Relaxed surfaces of Li2Y3Au3 (P63/mcm)

Miller indices refer to the conventional cell with roughly a = 8.6 Å, c = 5.6 Å. A slab's termination, or an adsorbate's site, needn't be the most stable one. Unless it was free, the lattice is the bulk crystal's, which may come from another functional.

A (10-10) slab (12 Au, 8 Li and 12 Y atoms), relaxed in r2SCAN:
32
Lattice="5.5789 0 0 0 8.5761 0 0 0 28.5736" pbc="T T F"
Au 4.184 1.807 7.829
Au 1.395 6.769 7.829
Li 0 4.288 8.244
Li 2.789 4.288 8.244
Y 1.395 1.087 8.7
Y 4.184 7.489 8.7
Au 1.395 3.361 10.519
Au 4.184 5.216 10.519
Y 4.184 2.221 10.617
Y 1.395 6.355 10.617
Y 1.395 1.107 12.513
Y 4.184 7.469 12.513
Li 0 4.288 13.037
Li 2.789 4.288 13.037
Au 4.184 1.695 13.518
Au 1.395 6.881 13.518
Au 1.395 2.593 15.056
Au 4.184 5.983 15.056
Li 0 0 15.536
Li 2.789 0 15.536
Y 4.184 3.181 16.061
Y 1.395 5.395 16.061
Y 1.395 2.067 17.956
Y 4.184 6.509 17.956
Au 4.184 0.927 18.055
Au 1.395 7.649 18.055
Y 4.184 3.201 19.873
Y 1.395 5.375 19.873
Li 0 0 20.329
Li 2.789 0 20.329
Au 1.395 2.481 20.744
Au 4.184 6.095 20.744

A (10-10) slab with H added as an adsorbate (24 Au, 1 H, 16 Li and 24 Y atoms), relaxed in r2SCAN with the first 32 atoms held:
65
Lattice="5.5789 8.5761 0 -5.5789 8.5761 0 0 0 28.5736" pbc="T T F"
Au -4.184 6.769 6.579
Au 1.395 6.769 6.579
Au -1.395 10.383 6.579
Au 4.184 10.383 6.579
Li -2.789 4.288 6.994
Li 0 4.288 6.994
Li 2.789 4.288 6.994
Li 0 12.864 6.994
Y -1.395 7.489 7.45
Y 4.184 7.489 7.45
Y -4.184 9.663 7.45
Y 1.395 9.663 7.45
Au 1.395 3.361 9.269
Au -1.395 5.216 9.269
Au 1.395 11.937 9.269
Au -1.395 13.792 9.269
Y -1.395 2.221 9.367
Y 1.395 6.355 9.367
Y -1.395 10.797 9.367
Y 1.395 14.931 9.367
Y -1.395 7.469 11.263
Y 4.184 7.469 11.263
Y -4.184 9.683 11.263
Y 1.395 9.683 11.263
Li -2.789 4.288 11.787
Li 0 4.288 11.787
Li 2.789 4.288 11.787
Li 0 12.864 11.787
Au -4.184 6.881 12.268
Au 1.395 6.881 12.268
Au -1.395 10.271 12.268
Au 4.184 10.271 12.268
Au 1.395 2.587 13.809
Au -1.399 5.968 13.801
Au 1.395 11.158 13.816
Au -1.391 14.544 13.801
Li -0.002 0.005 14.263
Li -2.787 8.581 14.263
Li 0.001 8.58 14.303
Li 2.788 8.58 14.303
Y -1.392 3.16 14.823
Y 1.395 5.385 14.803
Y -1.398 11.736 14.823
Y 1.395 13.96 14.81
Y -1.394 6.517 16.687
Y 4.183 6.517 16.687
Au -4.184 7.655 16.708
Y -4.184 10.623 16.729
Y 1.395 10.653 16.724
Au 1.395 7.656 16.771
Au -1.419 9.498 16.849
Au 4.208 9.498 16.849
Y -1.4 3.2 18.64
Y 1.395 5.363 18.563
Y -1.389 11.776 18.64
Y 1.395 14.127 18.764
Li -0.01 8.596 19.051
Li 2.799 8.596 19.051
Li -5.481 8.484 19.263
Li -2.887 8.484 19.263
Au 1.395 2.526 19.514
Au -1.289 6.071 19.497
Au 1.395 11.133 19.503
Au -1.501 14.647 19.497
H -4.184 7.34 19.985

A (10-10) slab with H added as an adsorbate (24 Au, 1 H, 16 Li and 24 Y atoms), relaxed in r2SCAN with the first 32 atoms held:
65
Lattice="5.5789 8.5761 0 -5.5789 8.5761 0 0 0 28.5736" pbc="T T F"
Au -4.184 6.769 6.579
Au 1.395 6.769 6.579
Au -1.395 10.383 6.579
Au 4.184 10.383 6.579
Li -2.789 4.288 6.994
Li 0 4.288 6.994
Li 2.789 4.288 6.994
Li 0 12.864 6.994
Y -1.395 7.489 7.45
Y 4.184 7.489 7.45
Y -4.184 9.663 7.45
Y 1.395 9.663 7.45
Au 1.395 3.361 9.269
Au -1.395 5.216 9.269
Au 1.395 11.937 9.269
Au -1.395 13.792 9.269
Y -1.395 2.221 9.367
Y 1.395 6.355 9.367
Y -1.395 10.797 9.367
Y 1.395 14.931 9.367
Y -1.395 7.469 11.263
Y 4.184 7.469 11.263
Y -4.184 9.683 11.263
Y 1.395 9.683 11.263
Li -2.789 4.288 11.787
Li 0 4.288 11.787
Li 2.789 4.288 11.787
Li 0 12.864 11.787
Au -4.184 6.881 12.268
Au 1.395 6.881 12.268
Au -1.395 10.271 12.268
Au 4.184 10.271 12.268
Au 1.369 2.592 13.807
Au -1.407 5.967 13.804
Au 1.376 11.17 13.804
Au -1.407 14.555 13.802
Li -2.803 8.581 14.283
Li -0.014 8.575 14.282
Li 2.771 8.582 14.275
Li 5.565 8.58 14.306
Y -1.421 3.169 14.825
Y 1.383 5.394 14.817
Y -1.413 11.748 14.809
Y 1.385 13.963 14.814
Y -1.396 6.51 16.707
Y 4.192 6.516 16.684
Y 1.369 10.624 16.715
Y -4.221 10.661 16.712
Au 1.384 7.645 16.776
Au -4.16 7.655 16.786
Au -1.439 9.507 16.802
Au 4.134 9.501 16.851
Y -1.402 11.804 18.6
Y 1.329 13.973 18.627
Y -1.429 3.204 18.657
Y 1.395 5.463 18.726
Li -0.01 0.019 19.034
Li -2.81 8.603 19.081
Li -0.017 8.596 19.083
Li 2.729 8.494 19.23
Au 1.381 2.525 19.485
Au -1.462 6.109 19.493
Au 1.365 11.056 19.492
Au -1.431 14.681 19.525
H 2.49 6.828 20.178

A (10-10) slab with H added as an adsorbate (24 Au, 1 H, 16 Li and 24 Y atoms), relaxed in r2SCAN with the first 32 atoms held:
65
Lattice="5.5789 8.5761 0 -5.5789 8.5761 0 0 0 28.5736" pbc="T T F"
Au -4.184 6.769 6.579
Au 1.395 6.769 6.579
Au -1.395 10.383 6.579
Au 4.184 10.383 6.579
Li -2.789 4.288 6.994
Li 0 4.288 6.994
Li 2.789 4.288 6.994
Li 0 12.864 6.994
Y -1.395 7.489 7.45
Y 4.184 7.489 7.45
Y -4.184 9.663 7.45
Y 1.395 9.663 7.45
Au 1.395 3.361 9.269
Au -1.395 5.216 9.269
Au 1.395 11.937 9.269
Au -1.395 13.792 9.269
Y -1.395 2.221 9.367
Y 1.395 6.355 9.367
Y -1.395 10.797 9.367
Y 1.395 14.931 9.367
Y -1.395 7.469 11.263
Y 4.184 7.469 11.263
Y -4.184 9.683 11.263
Y 1.395 9.683 11.263
Li -2.789 4.288 11.787
Li 0 4.288 11.787
Li 2.789 4.288 11.787
Li 0 12.864 11.787
Au -4.184 6.881 12.268
Au 1.395 6.881 12.268
Au -1.395 10.271 12.268
Au 4.184 10.271 12.268
Au 1.393 2.604 13.808
Au -1.394 5.971 13.802
Au 1.406 11.17 13.802
Au -1.414 14.563 13.806
Li -2.786 8.577 14.271
Li 0.01 8.576 14.277
Li 2.792 8.581 14.3
Li 5.577 8.575 14.289
Y -1.388 3.18 14.822
Y 1.385 5.401 14.832
Y -1.39 11.764 14.802
Y 1.384 13.967 14.804
Y -1.425 6.537 16.7
Y 4.156 6.523 16.711
Y -4.157 10.614 16.706
Y 1.421 10.648 16.706
Au -4.219 7.649 16.776
Au 1.365 7.638 16.833
Au -1.346 9.504 16.762
Au 4.206 9.532 16.837
Y -1.387 11.773 18.593
Y 1.369 13.976 18.603
Y -1.372 3.251 18.71
Y 1.331 5.363 18.727
Li 0.008 0.016 19.078
Li -0.013 8.588 19.074
Li 2.786 8.586 19.078
Li -2.818 8.69 19.064
Au 1.439 2.479 19.53
Au -1.496 6.23 19.494
Au 1.395 11.084 19.488
Au -1.424 14.663 19.491
H 0.174 4.015 20.131

A (10-10) slab with S added as an adsorbate (24 Au, 16 Li, 1 S and 24 Y atoms), relaxed in r2SCAN with the first 32 atoms held:
65
Lattice="5.5789 8.5761 0 -5.5789 8.5761 0 0 0 28.5736" pbc="T T F"
Au -4.184 6.769 6.579
Au 1.395 6.769 6.579
Au -1.395 10.383 6.579
Au 4.184 10.383 6.579
Li -2.789 4.288 6.994
Li 0 4.288 6.994
Li 2.789 4.288 6.994
Li 0 12.864 6.994
Y -1.395 7.489 7.45
Y 4.184 7.489 7.45
Y -4.184 9.663 7.45
Y 1.395 9.663 7.45
Au 1.395 3.361 9.269
Au -1.395 5.216 9.269
Au 1.395 11.937 9.269
Au -1.395 13.792 9.269
Y -1.395 2.221 9.367
Y 1.395 6.355 9.367
Y -1.395 10.797 9.367
Y 1.395 14.931 9.367
Y -1.395 7.469 11.263
Y 4.184 7.469 11.263
Y -4.184 9.683 11.263
Y 1.395 9.683 11.263
Li -2.789 4.288 11.787
Li 0 4.288 11.787
Li 2.789 4.288 11.787
Li 0 12.864 11.787
Au -4.184 6.881 12.268
Au 1.395 6.881 12.268
Au -1.395 10.271 12.268
Au 4.184 10.271 12.268
Au 1.359 2.596 13.799
Au -1.419 5.977 13.813
Au 1.364 11.176 13.799
Au -1.423 14.559 13.809
Li -2.803 8.589 14.304
Li -0.02 8.58 14.279
Li 2.772 8.586 14.262
Li 5.562 8.583 14.292
Y -1.427 3.17 14.817
Y 1.368 5.394 14.815
Y -1.421 11.759 14.811
Y 1.374 13.969 14.818
Y -1.411 6.504 16.719
Y 4.176 6.527 16.705
Au 1.396 7.644 16.722
Y -4.22 10.648 16.695
Y 1.358 10.631 16.711
Au -4.203 7.659 16.775
Au -1.418 9.493 16.827
Au 4.105 9.507 16.827
Y -1.438 3.221 18.62
Y -1.408 11.772 18.598
Y 1.422 13.978 18.62
Y 1.42 5.447 18.759
Li 5.47 8.605 19.021
Li -2.863 8.587 19.055
Li -0.03 8.599 19.097
Au 1.364 2.498 19.462
Au 1.367 11.119 19.499
Au -1.289 14.638 19.511
Au -1.432 6.074 19.558
Li 2.544 8.452 19.557
S 0.828 7.114 20.62

A (10-10) slab with S added as an adsorbate (24 Au, 16 Li, 1 S and 24 Y atoms), relaxed in r2SCAN with the first 32 atoms held:
65
Lattice="5.5789 8.5761 0 -5.5789 8.5761 0 0 0 28.5736" pbc="T T F"
Au -4.184 6.769 6.579
Au 1.395 6.769 6.579
Au -1.395 10.383 6.579
Au 4.184 10.383 6.579
Li -2.789 4.288 6.994
Li 0 4.288 6.994
Li 2.789 4.288 6.994
Li 0 12.864 6.994
Y -1.395 7.489 7.45
Y 4.184 7.489 7.45
Y -4.184 9.663 7.45
Y 1.395 9.663 7.45
Au 1.395 3.361 9.269
Au -1.395 5.216 9.269
Au 1.395 11.937 9.269
Au -1.395 13.792 9.269
Y -1.395 2.221 9.367
Y 1.395 6.355 9.367
Y -1.395 10.797 9.367
Y 1.395 14.931 9.367
Y -1.395 7.469 11.263
Y 4.184 7.469 11.263
Y -4.184 9.683 11.263
Y 1.395 9.683 11.263
Li -2.789 4.288 11.787
Li 0 4.288 11.787
Li 2.789 4.288 11.787
Li 0 12.864 11.787
Au -4.184 6.881 12.268
Au 1.395 6.881 12.268
Au -1.395 10.271 12.268
Au 4.184 10.271 12.268
Au 1.395 2.601 13.8
Au -1.394 5.981 13.81
Au 1.395 11.17 13.797
Au -1.396 14.557 13.81
Li -0.001 0.015 14.269
Li -2.789 8.591 14.269
Li -0.003 8.586 14.297
Li 2.792 8.586 14.297
Y -1.394 3.177 14.815
Y 1.395 5.393 14.822
Y -1.395 11.753 14.815
Y 1.395 13.97 14.812
Y -1.389 6.521 16.705
Y 4.179 6.521 16.705
Au -4.184 7.66 16.704
Y 1.395 10.645 16.688
Y -4.184 10.65 16.716
Au 1.395 7.663 16.771
Au -1.439 9.5 16.845
Au 4.229 9.5 16.845
Y -1.381 3.215 18.603
Y 1.395 5.425 18.633
Y -1.409 11.791 18.603
Y 1.395 14.021 18.727
Li -0.013 8.605 19.026
Li 2.802 8.605 19.026
Li -5.494 8.536 19.258
Li -2.874 8.536 19.258
Au 1.395 2.574 19.509
Au -1.326 6.073 19.537
Au 1.395 11.077 19.458
Au -1.463 14.649 19.537
S -4.184 7.149 20.602

A (10-10) slab (24 Au, 16 Li and 24 Y atoms), relaxed in r2SCAN with the first 32 atoms held:
64
Lattice="5.5789 8.5761 0 -5.5789 8.5761 0 0 0 28.5736" pbc="T T F"
Au -4.184 6.769 6.579
Au 1.395 6.769 6.579
Au -1.395 10.383 6.579
Au 4.184 10.383 6.579
Li -2.789 4.288 6.994
Li 0 4.288 6.994
Li 2.789 4.288 6.994
Li 0 12.864 6.994
Y -1.395 7.489 7.45
Y 4.184 7.489 7.45
Y -4.184 9.663 7.45
Y 1.395 9.663 7.45
Au 1.395 3.361 9.269
Au -1.395 5.216 9.269
Au 1.395 11.937 9.269
Au -1.395 13.792 9.269
Y -1.395 2.221 9.367
Y 1.395 6.355 9.367
Y -1.395 10.797 9.367
Y 1.395 14.931 9.367
Y -1.395 7.469 11.263
Y 4.184 7.469 11.263
Y -4.184 9.683 11.263
Y 1.395 9.683 11.263
Li -2.789 4.288 11.787
Li 0 4.288 11.787
Li 2.789 4.288 11.787
Li 0 12.864 11.787
Au -4.184 6.881 12.268
Au 1.395 6.881 12.268
Au -1.395 10.271 12.268
Au 4.184 10.271 12.268
Au 1.374 2.595 13.804
Au -1.413 5.982 13.803
Au 1.374 11.171 13.804
Au -1.413 14.558 13.804
Li -2.803 8.579 14.29
Li -0.013 8.574 14.293
Li 2.775 8.581 14.299
Li 5.564 8.576 14.293
Y -1.415 3.181 14.813
Y 1.375 5.397 14.812
Y -1.415 11.758 14.812
Y 1.376 13.972 14.811
Y -1.409 6.511 16.704
Y 4.169 6.513 16.705
Y -4.205 10.642 16.705
Y 1.377 10.642 16.706
Au -4.199 7.647 16.805
Au 1.379 7.647 16.803
Au -1.414 9.507 16.809
Au 4.163 9.507 16.807
Y -1.409 3.204 18.624
Y 1.381 5.376 18.625
Y -1.412 11.78 18.624
Y 1.379 13.951 18.623
Li -2.811 8.578 19.085
Li -0.022 8.575 19.076
Li 2.768 8.58 19.082
Li 5.558 8.578 19.073
Au 1.378 2.48 19.492
Au -1.412 6.097 19.494
Au 1.378 11.058 19.493
Au -1.41 14.674 19.493

A (0001) slab with H added as an adsorbate (12 Au, 1 H, 8 Li and 12 Y atoms), relaxed in r2SCAN with the first 17 atoms held:
33
Lattice="8.5761 0 0 -4.288 7.4271 0 0 0 26.4578" pbc="T T F"
Li 4.288 2.476 6.402
Y -1.073 2.087 7.788
Y 3.017 5.455 7.788
Y -1.945 7.313 7.788
Au 5.276 0.179 7.89
Au 1.805 2.769 7.89
Au 5.783 4.48 7.89
Li 0 4.951 9.039
Li 4.288 2.476 9.192
Y 6.353 0.037 10.601
Y 1.144 1.906 10.601
Au -1.654 2.93 10.564
Au 2.577 4.53 10.564
Y 5.367 5.484 10.601
Au -0.924 7.394 10.564
Li 0 4.951 11.908
Li 4.288 2.476 12.049
Y -1.07 1.93 13.344
Y 3.151 5.536 13.343
Y -2.083 7.388 13.344
Au 5.227 0.039 13.447
Au 1.708 2.881 13.447
Au 5.928 4.507 13.447
Li -0.001 4.951 14.751
Li 4.287 2.475 15.021
Au -1.553 3.061 15.987
Au 2.412 4.552 15.986
Au -0.862 7.241 15.987
Y 6.48 0.097 16.216
Y 1.131 1.766 16.215
Y 5.25 5.563 16.216
H 0 0 17.191
Li 0 4.952 17.464

A (0001) slab with H added as an adsorbate (12 Au, 1 H, 8 Li and 12 Y atoms), relaxed in r2SCAN with the first 17 atoms held:
33
Lattice="8.5761 0 0 -4.288 7.4271 0 0 0 26.4578" pbc="T T F"
Li 4.288 2.476 6.402
Y -1.073 2.087 7.788
Y 3.017 5.455 7.788
Y -1.945 7.313 7.788
Au 5.276 0.179 7.89
Au 1.805 2.769 7.89
Au 5.783 4.48 7.89
Li 0 4.951 9.039
Li 4.288 2.476 9.192
Y 6.353 0.037 10.601
Y 1.144 1.906 10.601
Au -1.654 2.93 10.564
Au 2.577 4.53 10.564
Y 5.367 5.484 10.601
Au -0.924 7.394 10.564
Li 0 4.951 11.908
Li 4.288 2.476 12.049
Au 1.717 2.924 13.335
Y -2.079 7.409 13.336
Au 5.194 0.06 13.384
Y -1.1 1.984 13.419
Au 5.922 4.535 13.449
Y 3.129 5.546 13.365
Li -0.012 5.001 14.754
Li 4.254 2.553 14.889
Au -1.011 7.345 16.013
Y 1.227 2.026 16.116
Au 2.411 4.73 16.079
Y 6.192 0.17 16.166
Au -1.542 2.992 16.15
Y 5.289 5.444 16.229
H -2.045 4.145 17.545
Li -0.263 5.018 17.568

A (0001) slab with S added as an adsorbate (12 Au, 8 Li, 1 S and 12 Y atoms), relaxed in r2SCAN with the first 17 atoms held:
33
Lattice="8.5761 0 0 -4.288 7.4271 0 0 0 26.4578" pbc="T T F"
Li 4.288 2.476 6.402
Y -1.073 2.087 7.788
Y 3.017 5.455 7.788
Y -1.945 7.313 7.788
Au 5.276 0.179 7.89
Au 1.805 2.769 7.89
Au 5.783 4.48 7.89
Li 0 4.951 9.039
Li 4.288 2.476 9.192
Y 6.353 0.037 10.601
Y 1.144 1.906 10.601
Au -1.654 2.93 10.564
Au 2.577 4.53 10.564
Y 5.367 5.484 10.601
Au -0.924 7.394 10.564
Li 0 4.951 11.908
Li 4.288 2.476 12.049
Au 5.235 0.045 13.419
Y -1.071 1.941 13.352
Au 1.71 2.871 13.419
Au 5.92 4.511 13.419
Y 3.142 5.529 13.352
Y -2.071 7.384 13.352
Li 0 4.951 14.748
Li 4.289 2.476 14.994
Au -1.528 3.088 15.961
Au 2.377 4.559 15.96
Au -0.847 7.206 15.961
Y 6.441 0.13 16.302
Y 1.183 1.785 16.303
Y 5.244 5.511 16.304
Li 0 4.951 17.461
S 0.001 0.001 17.879

A (0001) slab with S added as an adsorbate (12 Au, 8 Li, 1 S and 12 Y atoms), relaxed in r2SCAN with the first 17 atoms held:
33
Lattice="8.5761 0 0 -4.288 7.4271 0 0 0 26.4578" pbc="T T F"
Li 4.288 2.476 6.402
Y -1.073 2.087 7.788
Y 3.017 5.455 7.788
Y -1.945 7.313 7.788
Au 5.276 0.179 7.89
Au 1.805 2.769 7.89
Au 5.783 4.48 7.89
Li 0 4.951 9.039
Li 4.288 2.476 9.192
Y 6.353 0.037 10.601
Y 1.144 1.906 10.601
Au -1.654 2.93 10.564
Au 2.577 4.53 10.564
Y 5.367 5.484 10.601
Au -0.924 7.394 10.564
Li 0 4.951 11.908
Li 4.288 2.476 12.049
Au 5.213 0.1 13.393
Y -1.054 2.004 13.414
Au 1.77 2.864 13.388
Au 5.884 4.463 13.386
Y 3.081 5.512 13.408
Y -2.026 7.339 13.413
Li 4.289 2.478 14.647
Li -0.002 4.957 14.767
Au -1.051 2.9 16.167
Au 2.306 5.081 16.161
Au -1.258 6.898 16.168
Y 5.864 0.468 16.29
Y 1.75 2.125 16.281
Y 5.246 4.859 16.277
S 4.285 2.488 17.192
Li 0.002 4.961 17.651

A (11-20) slab (12 Au, 8 Li and 12 Y atoms), relaxed in r2SCAN:
32
Lattice="5.5789 0 0 0 14.8542 0 0 0 23.8761" pbc="T T F"
Li 1.968 2.502 7.72
Li 1.968 12.352 7.72
Au 1.268 0 8.676
Y 4.609 5.284 8.85
Y 4.609 9.57 8.85
Au 1.805 4.574 9.37
Au 1.805 10.28 9.37
Y 4.033 0 9.493
Y 1.753 7.427 10.038
Au 3.943 2.826 10.239
Au 3.943 12.028 10.239
Y 1.15 2.006 10.824
Y 1.15 12.848 10.824
Au 4.546 7.427 10.883
Li 0.27 4.984 11.923
Li 0.27 9.87 11.923
Li 3.059 4.984 11.953
Li 3.059 9.87 11.953
Au 1.757 7.427 12.993
Y 3.939 2.006 13.053
Y 3.939 12.848 13.053
Au 1.154 2.826 13.637
Au 1.154 12.028 13.637
Y 4.543 7.427 13.838
Y 1.243 0 14.383
Au 4.595 4.574 14.506
Au 4.595 10.28 14.506
Y 1.82 5.284 15.026
Y 1.82 9.57 15.026
Au 4.058 0 15.2
Li 4.757 2.502 16.156
Li 4.757 12.352 16.156

A (11-20) slab with H added as an adsorbate (24 Au, 1 H, 16 Li and 24 Y atoms), relaxed in r2SCAN with the first 36 atoms held:
65
Lattice="11.1578 0 0 0 14.8542 0 0 0 23.8761" pbc="T T F"
Li 1.968 2.502 6.47
Li 7.546 2.502 6.47
Li 1.968 12.352 6.47
Li 7.546 12.352 6.47
Au 1.268 0 7.426
Au 6.847 0 7.426
Y 4.609 5.284 7.6
Y 10.188 5.284 7.6
Y 4.609 9.57 7.6
Y 10.188 9.57 7.6
Au 1.805 4.574 8.12
Au 7.384 4.574 8.12
Au 1.805 10.28 8.12
Au 7.384 10.28 8.12
Y 4.033 0 8.243
Y 9.612 0 8.243
Y 1.753 7.427 8.788
Y 7.332 7.427 8.788
Au 3.943 2.826 8.989
Au 9.522 2.826 8.989
Au 3.943 12.028 8.989
Au 9.522 12.028 8.989
Y 1.15 2.006 9.574
Y 6.729 2.006 9.574
Au 4.546 7.427 9.633
Au 10.125 7.427 9.633
Y 1.15 12.848 9.574
Y 6.729 12.848 9.574
Li 0.27 4.984 10.673
Li 3.059 4.984 10.703
Li 5.848 4.984 10.673
Li 8.638 4.984 10.703
Li 0.27 9.87 10.673
Li 3.059 9.87 10.703
Li 5.848 9.87 10.673
Li 8.638 9.87 10.703
Au 1.567 7.427 11.638
Au 7.161 7.427 11.749
Y 3.929 1.964 11.778
Y 9.526 2.037 11.815
Y 9.526 12.817 11.815
Y 3.929 12.89 11.778
Au 6.695 2.807 12.376
Au 1.172 2.874 12.425
Au 1.172 11.98 12.425
Au 6.695 12.047 12.376
Y 9.959 7.427 12.56
Y 4.366 7.427 12.661
Y 1.234 0 13.069
Y 6.827 0 13.167
Au 4.505 4.542 13.204
Au 4.505 10.312 13.204
Au 10.146 4.603 13.258
Au 10.146 10.251 13.258
Y 7.314 5.26 13.745
Y 7.314 9.594 13.745
Y 1.787 5.465 13.815
Y 1.787 9.389 13.815
Au 9.65 0 13.937
Au 4.035 0 13.957
H 2.826 7.427 14.47
Li 4.633 2.517 14.879
Li 10.465 2.517 14.885
Li 4.633 12.337 14.879
Li 10.465 12.337 14.885

A (11-20) slab with H added as an adsorbate (24 Au, 1 H, 16 Li and 24 Y atoms), relaxed in r2SCAN with the first 36 atoms held:
65
Lattice="11.1578 0 0 0 14.8542 0 0 0 23.8761" pbc="T T F"
Li 1.968 2.502 6.47
Li 7.546 2.502 6.47
Li 1.968 12.352 6.47
Li 7.546 12.352 6.47
Au 1.268 0 7.426
Au 6.847 0 7.426
Y 4.609 5.284 7.6
Y 10.188 5.284 7.6
Y 4.609 9.57 7.6
Y 10.188 9.57 7.6
Au 1.805 4.574 8.12
Au 7.384 4.574 8.12
Au 1.805 10.28 8.12
Au 7.384 10.28 8.12
Y 4.033 0 8.243
Y 9.612 0 8.243
Y 1.753 7.427 8.788
Y 7.332 7.427 8.788
Au 3.943 2.826 8.989
Au 9.522 2.826 8.989
Au 3.943 12.028 8.989
Au 9.522 12.028 8.989
Y 1.15 2.006 9.574
Y 6.729 2.006 9.574
Au 4.546 7.427 9.633
Au 10.125 7.427 9.633
Y 1.15 12.848 9.574
Y 6.729 12.848 9.574
Li 0.27 4.984 10.673
Li 3.059 4.984 10.703
Li 5.848 4.984 10.673
Li 8.638 4.984 10.703
Li 0.27 9.87 10.673
Li 3.059 9.87 10.703
Li 5.848 9.87 10.673
Li 8.638 9.87 10.703
Au 1.708 7.419 11.742
Au 7.296 7.409 11.745
Y 3.922 1.971 11.807
Y 9.521 1.991 11.799
Y 3.97 12.81 11.835
Y 9.55 12.889 11.778
Au 1.163 11.986 12.33
Au 1.139 2.794 12.405
Au 6.72 2.844 12.38
Au 6.804 11.997 12.384
Y 4.495 7.412 12.58
Y 10.08 7.446 12.587
Y 6.802 14.848 12.998
Au 10.147 4.579 13.236
Au 4.537 10.249 13.204
Au 10.103 10.32 13.231
Y 1.22 14.819 13.16
Au 4.564 4.561 13.253
Y 1.782 5.277 13.771
Y 7.371 5.289 13.777
Y 1.757 9.562 13.779
Y 7.325 9.553 13.91
Au 4.071 14.817 13.953
Au 9.565 14.822 13.956
Li 4.819 2.469 14.876
Li 10.301 2.496 14.874
Li 8.714 12.155 14.946
Li 5.643 12.011 15.012
H 7.262 11.029 15.549

A (11-20) slab with S added as an adsorbate (24 Au, 16 Li, 1 S and 24 Y atoms), relaxed in r2SCAN with the first 36 atoms held:
65
Lattice="11.1578 0 0 0 14.8542 0 0 0 23.8761" pbc="T T F"
Li 1.968 2.502 6.47
Li 7.546 2.502 6.47
Li 1.968 12.352 6.47
Li 7.546 12.352 6.47
Au 1.268 0 7.426
Au 6.847 0 7.426
Y 4.609 5.284 7.6
Y 10.188 5.284 7.6
Y 4.609 9.57 7.6
Y 10.188 9.57 7.6
Au 1.805 4.574 8.12
Au 7.384 4.574 8.12
Au 1.805 10.28 8.12
Au 7.384 10.28 8.12
Y 4.033 0 8.243
Y 9.612 0 8.243
Y 1.753 7.427 8.788
Y 7.332 7.427 8.788
Au 3.943 2.826 8.989
Au 9.522 2.826 8.989
Au 3.943 12.028 8.989
Au 9.522 12.028 8.989
Y 1.15 2.006 9.574
Y 6.729 2.006 9.574
Au 4.546 7.427 9.633
Au 10.125 7.427 9.633
Y 1.15 12.848 9.574
Y 6.729 12.848 9.574
Li 0.27 4.984 10.673
Li 3.059 4.984 10.703
Li 5.848 4.984 10.673
Li 8.638 4.984 10.703
Li 0.27 9.87 10.673
Li 3.059 9.87 10.703
Li 5.848 9.87 10.673
Li 8.638 9.87 10.703
Au 1.613 7.427 11.664
Y 3.922 1.937 11.768
Y 9.522 2.017 11.806
Au 7.162 7.427 11.757
Y 9.522 12.837 11.806
Y 3.922 12.918 11.768
Au 1.153 2.843 12.42
Au 6.709 2.786 12.382
Au 1.153 12.011 12.42
Au 6.709 12.068 12.382
Y 9.979 7.427 12.546
Y 4.38 7.427 12.735
Y 1.226 0 13.081
Au 4.516 4.497 13.134
Au 4.516 10.357 13.134
Y 6.814 0 13.191
Au 10.143 4.594 13.242
Au 10.143 10.261 13.242
Y 7.336 5.246 13.73
Y 7.336 9.608 13.73
Au 9.634 0 13.946
Y 1.791 5.4 13.895
Y 1.791 9.454 13.895
Au 4.021 0 13.967
Li 4.643 2.498 14.857
Li 10.371 2.516 14.892
Li 10.371 12.338 14.892
Li 4.643 12.356 14.857
S 2.893 7.427 15.151

A (11-20) slab with S added as an adsorbate (24 Au, 16 Li, 1 S and 24 Y atoms), relaxed in r2SCAN with the first 36 atoms held:
65
Lattice="11.1578 0 0 0 14.8542 0 0 0 23.8761" pbc="T T F"
Li 1.968 2.502 6.47
Li 7.546 2.502 6.47
Li 1.968 12.352 6.47
Li 7.546 12.352 6.47
Au 1.268 0 7.426
Au 6.847 0 7.426
Y 4.609 5.284 7.6
Y 10.188 5.284 7.6
Y 4.609 9.57 7.6
Y 10.188 9.57 7.6
Au 1.805 4.574 8.12
Au 7.384 4.574 8.12
Au 1.805 10.28 8.12
Au 7.384 10.28 8.12
Y 4.033 0 8.243
Y 9.612 0 8.243
Y 1.753 7.427 8.788
Y 7.332 7.427 8.788
Au 3.943 2.826 8.989
Au 9.522 2.826 8.989
Au 3.943 12.028 8.989
Au 9.522 12.028 8.989
Y 1.15 2.006 9.574
Y 6.729 2.006 9.574
Au 4.546 7.427 9.633
Au 10.125 7.427 9.633
Y 1.15 12.848 9.574
Y 6.729 12.848 9.574
Li 0.27 4.984 10.673
Li 3.059 4.984 10.703
Li 5.848 4.984 10.673
Li 8.638 4.984 10.703
Li 0.27 9.87 10.673
Li 3.059 9.87 10.703
Li 5.848 9.87 10.673
Li 8.638 9.87 10.703
Y 3.975 1.981 11.8
Y 9.491 1.978 11.798
Au 1.731 7.428 11.784
Au 7.31 7.42 11.754
Y 3.911 12.864 11.825
Y 9.519 12.919 11.809
Au 1.15 2.837 12.224
Au 6.737 2.848 12.363
Au 6.736 12.055 12.383
Au 1.117 12.255 12.512
Y 4.493 7.423 12.595
Y 10.119 7.431 12.601
Y 6.831 0.03 13.148
Au 10.081 4.582 13.14
Au 4.608 4.562 13.217
Au 4.598 10.281 13.218
Au 10.145 10.328 13.209
Y 1.295 0.298 13.652
Y 1.795 9.672 13.709
Y 7.361 5.299 13.797
Y 7.399 9.571 13.754
Y 1.784 5.06 13.904
Au 9.611 0.029 13.972
Au 4.13 14.744 13.985
Li 4.813 12.269 14.94
Li 10.315 12.387 14.886
Li 4.089 2.528 15.049
Li 10.522 2.685 15.008
S 1.723 2.618 15.211
